Relaxed surfaces of ScBiSe3 (Pnma)

Miller indices refer to the conventional cell with roughly a = 9.5 Å, b = 4.0 Å, c = 13.9 Å. A slab's termination, or an adsorbate's site, needn't be the most stable one. Unless it was free, the lattice is the bulk crystal's, which may come from another functional.

A (001) slab (4 Bi, 4 Sc and 12 Se atoms), relaxed in r2SCAN+rVV10:
20
Lattice="3.9776 0 0 0 9.7943 0 0 0 27.4932" pbc="T T F"
Se 2.983 6.805 7.389
Bi 0.994 5.232 8.487
Se 0.994 0.008 8.682
Sc 2.983 8.346 9.649
Se 2.983 3.271 10.044
Sc 0.994 1.488 10.824
Se 0.994 6.636 10.77
Se 2.983 0.045 11.878
Bi 2.983 4.55 12.562
Se 0.994 2.797 13.265
Se 0.994 7.695 14.228
Bi 2.983 9.447 14.931
Se 2.983 4.942 15.615
Se 0.994 1.739 16.724
Sc 0.994 6.385 16.669
Se 2.983 8.168 17.449
Sc 2.983 3.449 17.844
Se 0.994 4.905 18.811
Bi 0.994 0.334 19.006
Se 2.983 1.907 20.104

A (210) slab (16 Bi, 16 Sc and 48 Se atoms), relaxed in r2SCAN+rVV10:
80
Lattice="12.618 0 0 0 13.6041 0 0 0 26.2034" pbc="T T F"
Se 8.158 8.145 7.415
Se 1.849 12.261 7.415
Se 5.05 9.938 7.674
Se 11.359 10.468 7.674
Bi 2.467 9.48 7.887
Bi 8.776 10.926 7.887
Se 11.965 7.2 8.169
Se 5.656 13.206 8.169
Sc 5.778 7.533 8.514
Sc 12.087 12.873 8.514
Se 9.58 0.19 8.654
Se 3.271 6.612 8.654
Sc 3.105 0.352 8.938
Sc 9.414 6.45 8.938
Se 0.73 1.528 9.246
Se 7.039 5.274 9.246
Bi 6.805 1.717 9.299
Bi 0.496 5.085 9.299
Se 4.207 2.795 9.451
Se 10.516 4.007 9.451
Bi 12.17 8.962 10.628
Se 2.193 9.761 10.565
Se 8.502 10.645 10.565
Bi 5.861 11.444 10.628
Se 5.67 8.378 10.963
Se 11.979 12.028 10.963
Sc 3.257 7.308 11.242
Sc 9.566 13.098 11.242
Se 9.463 7.194 11.415
Se 3.154 13.212 11.415
Se 6.94 0.321 11.682
Sc 0.597 0.618 11.684
Sc 6.906 6.184 11.684
Se 0.631 6.481 11.682
Bi 4.116 2.271 12.131
Bi 10.425 4.531 12.131
Se 10.805 1.551 12.417
Se 4.496 5.251 12.417
Se 1.553 2.865 12.715
Se 7.862 3.937 12.715
Se 12.359 9.667 13.488
Se 6.05 10.739 13.488
Se 3.106 8.353 13.786
Se 9.415 12.053 13.786
Bi 9.796 9.073 14.072
Bi 3.487 11.333 14.072
Se 6.971 7.123 14.521
Sc 0.696 7.42 14.52
Sc 7.005 12.986 14.52
Se 0.662 13.283 14.521
Se 4.449 0.392 14.789
Se 10.758 6.41 14.789
Sc 10.654 0.506 14.962
Sc 4.345 6.296 14.962
Se 8.242 1.576 15.241
Se 1.933 5.226 15.241
Bi 1.741 2.16 15.575
Se 11.718 2.959 15.638
Se 5.409 3.843 15.638
Bi 8.05 4.642 15.575
Se 9.705 9.597 16.752
Se 3.396 10.809 16.752
Bi 7.106 8.519 16.904
Bi 0.797 11.887 16.904
Se 0.563 8.33 16.957
Se 6.872 12.076 16.957
Sc 10.806 7.154 17.266
Sc 4.497 13.252 17.266
Se 4.332 6.992 17.549
Se 10.641 13.414 17.549
Sc 8.134 0.731 17.689
Sc 1.825 6.071 17.689
Se 1.946 0.398 18.034
Se 8.255 6.404 18.034
Bi 11.444 2.678 18.316
Bi 5.135 4.124 18.316
Se 8.862 3.136 18.529
Se 2.553 3.666 18.529
Se 5.754 1.343 18.788
Se 12.063 5.459 18.788

A (310) slab (20 Bi, 20 Sc and 60 Se atoms), relaxed in r2SCAN+rVV10:
100
Lattice="13.6041 0 0 0 15.4376 0 0 0 29.5337" pbc="T T F"
Bi 11.049 0.031 7.737
Se 10.178 13.017 7.982
Se 12.266 9.947 8.165
Se 0 14.945 8.319
Sc 12.679 12.467 8.841
Bi 9.462 9.494 8.945
Se 10.015 6.927 9.138
Se 8.197 3.855 9.373
Se 13.285 6.49 9.655
Se 6.699 8.86 9.712
Se 1.473 11.605 9.713
Bi 11.008 3.607 9.886
Sc 0.438 9.184 9.89
Sc 7.59 6.427 10.095
Se 10.536 0.935 10.249
Se 2.874 8.16 10.618
Se 0.239 2.824 10.813
Se 7.236 0.263 10.931
Sc 13.125 0.242 11.011
Se 5.344 5.311 11.038
Bi 1.79 5.571 10.988
Sc 6.538 2.946 11.184
Se 11.996 13.209 11.219
Bi 8.987 12.867 11.268
Se 9.815 10.239 11.532
Se 4.085 2.006 11.87
Bi 11.526 6.838 12.08
Sc 0.633 12.187 12.077
Se 6.478 12.05 12.249
Sc 7.289 9.435 12.26
Se 13.274 9.573 12.337
Se 1.59 14.655 12.273
Bi 5.09 14.855 12.265
Se 10.687 4.198 12.465
Se 8.413 7.008 12.475
Bi 2.31 8.728 13.208
Se 2.931 11.384 13.233
Se 0.369 5.92 13.335
Se 12.038 0.829 13.427
Sc 13.118 3.24 13.357
Sc 6.244 5.939 13.412
Se 7.248 3.367 13.636
Bi 8.963 0.575 13.664
Se 5.268 8.424 13.709
Se 9.704 13.372 13.866
Bi 4.555 2.582 14.506
Se 3.995 5.203 14.597
Se 6.443 15.134 14.695
Sc 0.542 15.303 14.69
Se 1.571 2.314 14.761
Se 8.373 10.017 14.773
Sc 7.344 12.465 14.844
Se 13.245 12.635 14.839
Se 10.797 7.127 14.937
Bi 11.357 9.749 15.027
Se 2.902 14.396 15.667
Se 12.07 3.906 15.825
Se 0.446 8.964 15.898
Bi 2.161 11.755 15.87
Sc 13.046 6.392 16.122
Se 5.236 11.501 16.107
Se 7.171 6.411 16.199
Sc 6.316 9.091 16.177
Se 9.733 0.947 16.3
Bi 9.112 3.603 16.326
Se 1.611 5.322 17.059
Se 3.885 8.133 17.069
Se 6.472 2.758 17.196
Se 13.28 0.281 17.285
Sc 0.487 2.896 17.274
Bi 11.892 12.913 17.269
Se 8.392 13.113 17.261
Sc 7.435 0.143 17.457
Bi 4.724 5.493 17.453
Se 10.887 10.325 17.664
Se 3.013 2.091 18.001
Sc 13.34 9.385 18.35
Se 5.194 14.56 18.315
Bi 2.185 14.901 18.266
Bi 8.592 6.76 18.546
Se 12.146 7.019 18.496
Sc 6.323 12.088 18.523
Se 0.434 12.067 18.603
Se 7.041 9.506 18.721
Se 9.676 4.17 18.916
Se 3.734 11.396 19.284
Sc 0.788 5.903 19.439
Sc 7.24 3.147 19.644
Bi 4.205 8.724 19.648
Se 8.275 0.726 19.821
Se 13.501 3.471 19.821
Se 6.483 5.841 19.878
Se 1.395 8.476 20.161
Se 3.213 5.403 20.395
Bi 2.66 2.837 20.589
Sc 5.877 15.301 20.693
Se 6.802 12.823 21.215
Se 5.464 2.383 21.368
Se 3.376 14.751 21.552
Bi 4.247 12.299 21.797

A (310) slab (28 Bi, 28 Sc and 84 Se atoms), relaxed in r2SCAN+rVV10:
140
Lattice="13.6041 0 0 0 15.4376 0 0 0 34.5808" pbc="T T F"
Bi 11.034 0.031 7.741
Se 10.166 13.015 7.993
Se 12.253 9.944 8.149
Se 13.592 14.948 8.316
Sc 12.687 12.458 8.846
Bi 9.449 9.473 8.878
Se 9.971 6.906 9.078
Se 8.182 3.844 9.385
Se 13.242 6.487 9.667
Se 6.68 8.856 9.671
Se 1.445 11.589 9.736
Bi 10.979 3.629 9.909
Sc 0.407 9.178 9.889
Sc 7.563 6.426 10.078
Se 10.523 0.943 10.252
Se 2.833 8.157 10.63
Se 0.216 2.827 10.834
Sc 13.106 0.248 10.993
Se 7.25 0.283 10.987
Bi 1.756 5.574 10.972
Se 5.336 5.311 11.061
Sc 6.529 2.971 11.21
Bi 9.02 12.882 11.226
Se 11.992 13.215 11.212
Se 9.813 10.243 11.462
Se 4.089 2.007 11.913
Sc 0.62 12.205 12.145
Bi 11.489 6.823 12.162
Sc 7.294 9.453 12.193
Se 6.473 12.072 12.186
Se 1.611 14.674 12.206
Se 13.243 9.56 12.348
Bi 5.091 14.846 12.284
Se 8.412 7.017 12.446
Se 10.657 4.175 12.504
Bi 2.236 8.725 13.218
Se 2.966 11.35 13.191
Se 12.034 0.806 13.438
Sc 13.088 3.228 13.369
Se 0.363 5.905 13.354
Sc 6.246 5.987 13.474
Se 5.238 8.445 13.579
Bi 8.977 0.557 13.701
Se 7.237 3.374 13.678
Se 9.692 13.361 13.86
Bi 4.636 2.555 14.528
Se 3.875 5.168 14.498
Sc 0.561 15.204 14.61
Se 1.582 2.269 14.722
Se 8.38 10.035 14.687
Se 13.264 12.616 14.748
Se 6.426 15.141 14.725
Sc 7.315 12.441 14.77
Se 10.839 7.139 14.969
Bi 11.465 9.769 15.006
Se 2.951 14.403 15.643
Se 12.057 3.926 15.831
Bi 2.094 11.764 15.768
Se 0.401 8.997 16.031
Sc 6.32 9.021 15.973
Se 7.183 6.4 16.057
Se 5.237 11.485 16.096
Sc 13.113 6.396 16.176
Se 9.659 0.96 16.375
Bi 8.963 3.611 16.357
Sc 0.512 2.854 17.049
Se 3.909 8.218 16.971
Bi 4.723 5.599 17.106
Se 13.259 0.252 17.212
Se 8.352 13.184 17.187
Se 6.457 2.79 17.368
Se 1.55 5.296 17.394
Sc 7.314 0.188 17.532
Bi 11.525 12.881 17.475
Se 10.711 10.261 17.609
Se 2.857 2.082 18.206
Bi 2.16 14.869 18.224
Sc 6.311 12.084 18.405
Se 12.039 6.995 18.485
Se 0.381 12.079 18.524
Se 7.203 9.483 18.55
Sc 13.122 9.458 18.608
Se 5.255 14.554 18.749
Bi 8.896 6.715 18.813
Se 9.753 4.077 18.938
Bi 4.663 8.711 19.575
Se 4.037 11.34 19.612
Se 6.462 5.863 19.833
Sc 0.513 6.038 19.811
Se 8.384 0.773 19.858
Se 13.228 3.338 19.856
Se 1.577 8.445 19.894
Sc 7.363 3.276 19.971
Bi 11.438 0.487 20.053
Se 10.677 13.311 20.083
Se 2.89 5.119 20.721
Bi 2.175 2.485 20.88
Se 0.435 15.105 20.903
Se 12.04 10.034 21.002
Se 5.232 2.236 21.143
Sc 13.048 12.493 21.107
Se 7.165 12.575 21.227
Sc 6.286 15.252 21.212
Se 9.768 7.129 21.39
Bi 9.038 9.755 21.363
Se 1.61 11.463 22.135
Se 3.855 14.305 22.076
Se 6.441 8.92 22.232
Bi 11.893 3.634 22.297
Se 8.413 3.806 22.375
Sc 7.422 6.275 22.436
Se 13.275 6.408 22.394
Sc 0.492 9.026 22.388
Bi 4.687 11.657 22.418
Se 10.891 1.035 22.667
Se 3.011 8.237 23.119
Sc 13.331 0.071 23.371
Se 5.19 5.264 23.369
Bi 2.218 5.597 23.355
Se 12.138 13.169 23.52
Se 0.448 2.759 23.594
Sc 6.303 2.794 23.588
Bi 8.558 12.906 23.609
Se 7.018 0.216 23.747
Se 9.635 10.322 23.951
Se 3.721 2.099 24.329
Sc 0.761 12.053 24.503
Sc 7.209 9.302 24.691
Bi 4.177 14.85 24.672
Se 8.247 6.891 24.845
Se 13.482 9.624 24.91
Se 6.44 11.993 24.914
Se 1.38 14.636 25.196
Se 3.169 11.574 25.502
Sc 5.885 6.022 25.735
Bi 2.647 9.006 25.703
Se 6.79 3.531 26.265
Se 5.451 8.536 26.432
Se 3.364 5.465 26.588
Bi 4.232 3.011 26.839

A (101) slab (8 Bi, 8 Sc and 24 Se atoms), relaxed in r2SCAN+rVV10:
40
Lattice="3.9776 0 0 0 16.763 0 0 0 32.7197" pbc="T T F"
Bi 0.994 15.401 7.754
Se 2.983 0.452 8.164
Se 0.994 6.794 9.508
Bi 0.994 4.167 9.99
Se 0.994 14.376 10.144
Sc 2.983 16.224 10.901
Se 0.994 1.175 11.296
Sc 2.983 7.135 11.403
Se 2.983 9.712 11.456
Se 2.983 4.352 11.818
Se 0.994 12.415 13.032
Se 0.994 7.027 13.242
Sc 0.994 9.697 13.224
Se 2.983 15.573 13.383
Sc 0.994 0.544 13.895
Se 2.983 2.245 14.783
Bi 2.983 12.691 14.91
Se 2.983 9.951 15.212
Bi 0.994 4.814 15.414
Se 0.994 16.063 16.316
Se 2.983 6.423 16.404
Bi 2.983 0.909 17.305
Se 0.994 12.534 17.508
Bi 0.994 9.795 17.81
Se 0.994 3.477 17.936
Sc 2.983 5.178 18.825
Se 0.994 6.913 19.337
Sc 2.983 12.789 19.496
Se 2.983 15.459 19.477
Se 2.983 10.07 19.688
Se 0.994 1.371 20.902
Se 0.994 12.774 21.263
Sc 0.994 15.351 21.317
Se 2.983 4.547 21.424
Sc 0.994 6.261 21.819
Se 2.983 8.109 22.576
Bi 2.983 1.556 22.73
Se 2.983 15.691 23.212
Se 0.994 5.271 24.555
Bi 2.983 7.085 24.966

A (100) slab (8 Bi, 8 Sc and 24 Se atoms), relaxed in r2SCAN+rVV10:
40
Lattice="3.9776 0 0 0 13.6041 0 0 0 38.729" pbc="T T F"
Bi 0.994 2.226 7.7
Se 0.994 13.429 8.679
Se 2.983 3.227 9.258
Sc 2.983 0.549 10.565
Se 2.983 11.995 11.912
Se 0.994 1.59 11.956
Bi 0.994 4.771 12.543
Sc 0.994 12.963 13.434
Se 0.994 7.203 13.678
Se 2.983 3.865 14.144
Se 0.994 10.612 14.783
Se 2.983 0.305 15.162
Sc 2.983 6.347 15.395
Bi 2.983 11.448 16.483
Se 0.994 5.193 16.822
Se 2.983 8.346 17.084
Bi 0.994 1.993 17.2
Sc 0.994 7.224 18.495
Se 0.994 13.128 18.507
Se 2.983 2.807 18.906
Se 0.994 9.609 19.823
Sc 2.983 0.422 20.234
Se 2.983 6.326 20.222
Bi 2.983 8.795 21.529
Se 0.994 1.544 21.645
Se 2.983 11.995 21.907
Bi 0.994 4.646 22.246
Sc 0.994 13.149 23.334
Se 0.994 7.107 23.567
Se 2.983 3.81 23.946
Se 0.994 10.667 24.585
Se 2.983 0.401 25.051
Sc 2.983 6.161 25.295
Bi 2.983 11.574 26.186
Se 0.994 5.192 26.817
Se 2.983 8.392 26.773
Sc 0.994 7.351 28.164
Se 0.994 10.029 29.472
Se 2.983 6.627 30.05
Bi 2.983 9.028 31.029

A (211) slab (16 Bi, 16 Sc and 48 Se atoms), relaxed in r2SCAN+rVV10 with the first 24 atoms held:
80
Lattice="12.618 0 0 2.5077 13.95 0 0 0 27.5365" pbc="T T F"
Sc 12.052 13.161 11.793
Se 5.669 13.29 11.761
Sc 0.566 0.106 12.4
Se 9.456 13.927 12.433
Bi 4.173 1.583 13.113
Se 5.61 8.007 13.14
Se 2.222 9.341 13.248
Se 10.809 1.006 13.255
Se 9.471 6.724 13.437
Sc 3.236 6.826 13.522
Bi 12.246 8.466 13.517
Se 8.531 10.327 13.472
Se 1.58 2.256 13.733
Bi 10.482 4.117 13.688
Sc 6.875 5.757 13.683
Se 13.258 5.86 13.768
Se 7.889 3.242 13.957
Se 11.919 11.577 13.95
Se 4.5 4.576 14.065
Bi 5.937 11.001 14.092
Sc 9.545 12.477 14.804
Se 3.162 12.607 14.772
Se 6.949 13.243 15.444
Sc 13.184 13.373 15.411
Se 13.723 11.474 7.536
Se 4.326 13.341 7.675
Bi 11.325 12.28 8.113
Se 8.039 13.747 8.71
Sc 14.725 13.528 8.88
Se 9.623 0.586 9.378
Sc 2.996 0.626 9.494
Se 8.107 8.586 9.783
Se 4.849 9.992 10.008
Bi 6.681 1.623 10.205
Se 0.649 1.648 10.286
Se 11.908 7.466 10.417
Bi 2.362 9.29 10.461
Se 11.028 10.927 10.48
Sc 5.708 7.619 10.623
Se 4.213 2.825 10.676
Se 3.205 6.567 10.754
Bi 8.333 11.192 10.824
Se 10.478 4.044 10.943
Sc 9.369 6.536 10.878
Bi 13.049 5.152 11.015
Se 7.027 5.32 11.035
Se 14.446 12.164 11.125
Se 8.28 0.392 16.134
Se 3.125 7.317 16.182
Bi 1.655 1.02 16.26
Se 12.378 8.716 16.27
Se 6.955 5.99 16.525
Se 5.908 9.731 16.543
Bi 9.781 7.969 16.608
Se 11.649 1.667 16.677
Sc 4.327 5.045 16.738
Se 10.777 5.257 16.661
Sc 13.378 6.258 16.697
Bi 7.988 3.275 16.763
Se 5.368 2.481 16.851
Se 1.926 3.899 16.885
Bi 3.291 10.806 16.961
Se 9.411 10.951 16.989
Sc 6.977 11.948 17.669
Se 13.24 12.088 17.81
Sc 10.744 12.926 18.309
Se 4.473 12.586 18.499
Bi 11.56 0.71 19.246
Bi 7.122 6.536 19.24
Sc 10.868 5.367 19.253
Se 13.246 6.556 19.254
Se 9.676 7.851 19.311
Se 4.408 5.12 19.443
Se 8.329 13.287 19.438
Sc 1.863 4.183 19.468
Bi 5.223 2.169 19.568
Se 9.012 0.955 19.805
Se 8.364 4.311 19.781
Se 2.663 1.706 19.851
Se 12.096 3.333 20.323

A (211) slab (24 Bi, 24 Sc and 72 Se atoms), relaxed in r2SCAN+rVV10 with the first 24 atoms held:
120
Lattice="12.618 0 0 2.5077 13.95 0 0 0 33.5583" pbc="T T F"
Sc 9.545 12.477 14.804
Se 3.162 12.607 14.772
Se 6.949 13.243 15.444
Sc 13.184 13.373 15.411
Bi 1.666 0.899 16.124
Se 3.102 7.324 16.151
Se 8.302 0.323 16.266
Se 12.332 8.658 16.259
Se 6.963 6.04 16.448
Sc 13.346 6.143 16.533
Bi 9.738 7.783 16.528
Se 6.023 9.644 16.483
Se 11.69 1.573 16.744
Bi 7.975 3.434 16.699
Sc 4.367 5.074 16.694
Se 10.75 5.176 16.779
Se 5.381 2.559 16.968
Se 9.411 10.894 16.961
Se 1.993 3.893 17.076
Bi 3.429 10.317 17.103
Sc 7.037 11.794 17.815
Se 13.272 11.923 17.783
Sc 10.676 12.689 18.422
Se 4.441 12.56 18.454
Se 13.729 11.5 7.492
Se 4.344 13.252 7.711
Bi 11.327 12.293 8.057
Se 8.016 13.733 8.667
Sc 14.728 13.539 8.857
Se 9.617 0.602 9.327
Sc 2.994 0.54 9.536
Se 8.123 8.588 9.827
Bi 6.662 1.625 10.142
Se 4.919 10.052 10.135
Se 0.663 1.669 10.242
Se 11.906 7.516 10.431
Se 11.036 10.921 10.417
Bi 2.42 9.348 10.482
Se 4.181 2.792 10.622
Se 3.258 6.616 10.754
Sc 5.755 7.668 10.755
Bi 8.345 11.224 10.81
Se 10.47 4.092 10.924
Bi 13.043 5.189 10.991
Se 7.045 5.344 11.024
Sc 9.373 6.59 10.994
Se 14.455 12.204 11.108
Sc 12.038 13.151 11.699
Se 5.615 13.218 11.861
Se 9.44 13.851 12.297
Sc 0.566 0.187 12.39
Bi 4.126 1.571 13.065
Se 10.75 0.999 13.238
Se 5.659 8.015 13.315
Se 2.256 9.363 13.263
Se 8.548 10.343 13.446
Sc 3.277 6.844 13.482
Bi 12.259 8.635 13.452
Se 9.463 6.71 13.577
Bi 10.43 4.001 13.654
Sc 6.866 5.702 13.669
Se 13.266 5.903 13.692
Se 1.568 2.298 13.76
Se 11.905 11.6 13.919
Se 7.853 3.197 13.951
Se 4.483 4.566 14.056
Bi 5.944 11.006 14.073
Bi 11.737 0.254 19.156
Se 13.224 6.641 19.154
Se 9.835 7.976 19.273
Se 8.324 13.56 19.317
Se 4.455 5.351 19.448
Bi 7.236 7.102 19.526
Se 3.528 8.912 19.484
Sc 1.89 4.385 19.642
Sc 10.831 5.458 19.601
Bi 5.461 2.717 19.712
Se 8.255 4.514 19.792
Se 9.164 0.775 19.851
Se 6.938 10.217 19.976
Se 2.878 1.926 20.081
Se 12.143 3.226 20.11
Bi 13.57 9.552 20.129
Sc 4.548 11.064 20.756
Se 10.792 11.248 20.952
Se 14.565 11.918 21.356
Sc 8.173 11.983 21.537
Se 5.764 12.966 22.118
Se 10.755 5.981 22.221
Se 7.316 7.378 22.266
Bi 11.835 13.55 22.494
Se 1.957 4.603 22.577
Sc 8.351 4.901 22.563
Bi 4.74 6.56 22.577
Se 13.526 8.373 22.595
Se 5.731 3.872 22.673
Se 6.681 0.284 22.762
Sc 11.937 3.693 22.788
Se 0.38 1.135 22.9
Bi 3.019 1.916 22.924
Se 9.536 2.559 22.859
Bi 10.875 9.4 23.032
Se 4.38 9.59 23.002
Sc 1.992 10.642 23.616
Se 8.197 10.715 23.91
Sc 5.687 11.571 24.298
Se 12.089 11.197 24.549
Se 8.205 5.225 25.181
Sc 5.849 4.052 25.256
Bi 2.094 5.249 25.256
Se 4.638 6.516 25.303
Bi 8.995 13.353 25.334
Sc 9.422 2.881 25.427
Se 3.281 11.949 25.441
Se 11.965 3.77 25.485
Bi 0.148 0.824 25.587
Se 10.183 0.345 25.73
Se 6.421 13.634 25.742
Se 3.313 3.01 25.832
Se 7.055 2.019 26.359

A (212) slab (16 Bi, 16 Sc and 48 Se atoms), relaxed in r2SCAN+rVV10 with the first 36 atoms held:
80
Lattice="12.618 0 0 5.0154 14.9399 0 0 0 27.5863" pbc="T T F"
Se 4.087 2.853 11.702
Bi 12.99 4.685 12.033
Sc 14.56 13.925 12
Se 8.177 14.058 11.994
Se 10.396 3.773 12.12
Se 11.978 7.289 12.313
Se 8.118 8.606 12.28
Sc 9.382 6.292 12.359
Sc 5.743 7.372 12.416
Se 7.008 5.058 12.494
Se 3.147 6.375 12.462
Bi 14.754 8.979 12.742
Se 4.729 9.89 12.655
Se 11.964 14.546 12.78
Sc 5.581 14.679 12.775
Se 11.038 10.811 13.073
Se 10.809 0.449 13.793
Bi 4.173 1.042 13.77
Bi 8.445 11.346 13.816
Se 14.427 11.939 13.793
Se 1.58 1.577 14.513
Bi 10.482 3.409 14.845
Sc 12.052 12.649 14.811
Se 5.669 12.781 14.806
Se 7.889 2.497 14.931
Se 9.471 6.012 15.124
Se 5.61 7.33 15.092
Sc 6.875 5.016 15.17
Sc 3.236 6.096 15.228
Se 4.5 3.782 15.306
Se 13.258 5.099 15.274
Se 14.84 8.614 15.466
Bi 12.246 7.703 15.553
Se 9.456 13.27 15.592
Sc 15.691 13.403 15.586
Se 8.531 9.535 15.884
Se 16.127 13.41 7.393
Se 1.777 0.129 8.042
Bi 13.738 13.972 8.242
Se 5.518 0.378 9.127
Se 10.635 9.844 9.134
Sc 12.148 0.059 9.201
Se 13.034 5.144 9.336
Se 14.369 8.687 9.492
Bi 2.931 6.374 9.626
Se 5.707 7.696 9.647
Se 7.375 11.193 9.632
Se 9.513 6.39 9.681
Sc 8.238 8.734 9.747
Sc 11.834 7.583 9.758
Bi 4.89 10.432 9.94
Se 9.559 0.917 9.99
Sc 3.009 0.895 10.075
Se 13.552 12.051 10.212
Bi 10.866 12.191 10.691
Bi 6.652 1.785 11.023
Se 0.639 1.736 11.078
Se 16.956 13.151 11.067
Se 11.979 10.652 16.508
Se 13.296 14.176 16.519
Bi 5.966 10.602 16.563
Bi 1.752 0.197 16.895
Se 11.684 0.336 17.375
Sc 9.609 11.492 17.511
Bi 7.728 1.956 17.646
Se 15.677 11.47 17.596
Sc 4.38 3.654 17.839
Sc 13.402 4.805 17.829
Se 6.911 4.691 17.94
Se 3.105 5.997 17.905
Se 5.243 1.195 17.955
Bi 9.687 6.014 17.961
Se 10.867 3.7 18.094
Se 12.202 7.244 18.251
Sc 13.088 12.328 18.385
Se 1.983 2.543 18.453
Se 7.1 12.01 18.459
Bi 16.514 13.356 19.344
Se 10.841 12.259 19.544
Se 14.125 13.917 20.193

A (212) slab (24 Bi, 24 Sc and 72 Se atoms), relaxed in r2SCAN+rVV10 with the first 36 atoms held:
120
Lattice="12.618 0 0 5.0154 14.9399 0 0 0 33.2091" pbc="T T F"
Se 1.58 1.577 14.513
Bi 10.482 3.409 14.845
Sc 12.052 12.649 14.811
Se 5.669 12.781 14.806
Se 7.889 2.497 14.931
Se 9.471 6.012 15.124
Se 5.61 7.33 15.092
Sc 6.875 5.016 15.17
Sc 3.236 6.096 15.228
Se 4.5 3.782 15.306
Se 13.258 5.099 15.274
Se 14.84 8.614 15.466
Bi 12.246 7.703 15.553
Se 9.456 13.27 15.592
Sc 15.691 13.403 15.586
Se 8.531 9.535 15.884
Bi 5.937 10.07 16.627
Se 11.919 10.662 16.605
Se 13.317 14.113 16.604
Bi 6.681 14.706 16.582
Se 11.69 0.301 17.325
Sc 9.545 11.372 17.623
Se 15.78 11.505 17.617
Se 5.381 1.221 17.743
Bi 7.975 2.133 17.656
Se 6.963 4.736 17.935
Se 3.102 6.053 17.903
Sc 4.367 3.74 17.981
Sc 13.346 4.82 18.039
Se 1.993 2.506 18.117
Se 10.75 3.823 18.085
Se 12.332 7.338 18.278
Bi 9.738 6.427 18.364
Se 6.949 11.994 18.403
Sc 13.184 12.127 18.398
Se 6.023 8.259 18.696
Se 16.192 13.225 7.388
Se 6.826 14.866 8.018
Bi 13.794 13.86 8.157
Se 5.519 0.205 9.043
Se 10.657 9.82 9.156
Sc 17.187 14.888 9.155
Se 13.049 5.179 9.322
Se 14.381 8.735 9.543
Bi 2.936 6.4 9.641
Se 9.541 6.416 9.681
Se 5.792 7.719 9.668
Se 7.45 11.214 9.785
Se 9.6 0.861 9.861
Sc 11.87 7.589 9.9
Sc 8.292 8.744 9.896
Sc 3.026 0.719 10.043
Bi 4.955 10.44 9.962
Se 13.55 12.025 10.184
Bi 10.856 12.19 10.633
Bi 6.675 1.709 10.873
Se 0.667 1.672 10.978
Se 16.96 13.132 11.093
Se 4.155 2.726 11.547
Sc 14.548 13.941 11.914
Bi 12.962 4.496 11.969
Se 10.371 3.7 12.102
Se 8.128 13.958 12.068
Sc 9.358 6.205 12.329
Se 3.171 6.424 12.398
Se 11.983 7.196 12.441
Sc 5.816 7.36 12.395
Se 6.984 5.018 12.471
Se 8.185 8.57 12.47
Se 11.953 14.515 12.629
Bi 14.764 9.16 12.733
Se 4.771 9.894 12.674
Sc 5.562 14.695 12.814
Se 11.063 10.828 13.048
Bi 4.135 1.019 13.712
Se 10.758 0.422 13.779
Bi 8.452 11.332 13.788
Se 14.41 11.961 13.76
Se 9.462 9.413 19.43
Se 10.826 12.815 19.449
Bi 16.784 13.443 19.421
Bi 3.468 8.816 19.497
Se 14.173 13.947 20.161
Sc 7.056 10.08 20.395
Bi 5.457 0.676 20.476
Se 7.847 14.882 20.535
Se 13.283 10.261 20.58
Se 12.036 1.265 20.739
Se 13.236 4.818 20.738
Sc 1.786 2.476 20.814
Se 8.238 2.639 20.768
Se 4.431 3.411 20.812
Sc 10.862 3.631 20.88
Se 9.85 6.135 21.107
Se 4.49 10.818 21.141
Bi 7.258 5.339 21.24
Sc 10.688 10.835 21.295
Se 3.448 7.109 21.662
Se 8.276 11.643 22.117
Se 6.936 8.163 22.231
Bi 13.546 8.126 22.336
Bi 14.38 12.585 22.576
Se 11.686 12.751 23.026
Sc 4.577 9.117 23.166
Bi 7.663 14.335 23.247
Sc 11.929 1.092 23.313
Sc 8.351 2.246 23.309
Se 10.621 8.974 23.348
Se 5.168 13.562 23.424
Se 1.81 2.116 23.541
Se 10.679 3.42 23.528
Bi 4.666 3.435 23.568
Se 5.839 1.101 23.666
Se 7.172 4.656 23.888
Se 9.564 0.015 24.053
Sc 8.049 9.887 24.054
Se 14.701 9.63 24.166
Bi 11.442 10.915 25.052
Se 5.792 9.909 25.191
Se 9.044 11.551 25.821

A (102) slab (8 Bi, 8 Sc and 24 Se atoms), relaxed in r2SCAN+rVV10 with the first 21 atoms held:
40
Lattice="3.9776 0 0 0 23.8493 0 0 0 29.7911" pbc="T T F"
Se 0.994 13.484 12.397
Bi 0.994 5.491 13.037
Sc 0.994 0.975 13.072
Se 2.983 23.03 13.125
Se 2.983 2.902 13.329
Se 2.983 16.92 13.338
Se 2.983 7.361 13.369
Bi 0.994 10.996 13.695
Se 0.994 19.934 13.819
Sc 2.983 14.398 14.113
Sc 0.994 17.496 15.038
Se 2.983 11.96 15.332
Bi 2.983 20.898 15.456
Se 0.994 0.683 15.782
Se 0.994 5.143 15.822
Se 0.994 14.974 15.813
Se 0.994 8.864 16.025
Bi 2.983 2.554 16.114
Sc 2.983 7.07 16.079
Se 2.983 18.409 16.754
Se 0.994 21.529 17.984
Se 2.983 23.095 7.645
Bi 0.994 21.244 7.847
Se 0.994 21.085 10.437
Se 0.994 1.002 10.452
Sc 2.983 23.083 10.511
Sc 0.994 8.981 18.622
Se 2.983 7.198 18.693
Se 2.983 10.936 18.77
Se 2.983 0.997 18.882
Bi 0.994 19.093 19.097
Se 0.994 4.007 19.247
Sc 2.983 22.337 19.852
Sc 0.994 1.534 20.622
Bi 2.983 4.818 20.908
Se 2.983 19.803 20.888
Bi 2.983 10.622 21.371
Se 0.994 8.778 21.48
Se 0.994 22.958 21.488
Se 2.983 2.543 22.28
